Relaxed point defects in Ba2Mg3In5 (P-4m2)

Each is one defect in a periodic cell, named by the atoms that it adds and removes. Nearby atoms may have rearranged, and its site needn't be the most stable one. Unless it was free, the lattice is the bulk crystal's, which may come from another functional.

One interstitial H atom (Ba2HIn5Mg3), relaxed in r2SCAN with the lattice free:
11
Lattice="0 -4.8518 0 4.8692 4.8518 0.0057 0.0152 9.7036 12.6437" pbc="T T T"
In 2.29 -0.065 1.582
Ba 4.728 2.361 3.046
In 2.238 4.787 4.476
Mg 2.411 2.361 6.059
In 4.681 4.787 6.194
H 1.972 7.213 7.939
In 4.79 7.213 7.977
Ba 2.324 4.787 9.304
In 4.74 12.065 10.882
Mg 2.307 7.213 12.524
Mg 4.741 9.639 12.525
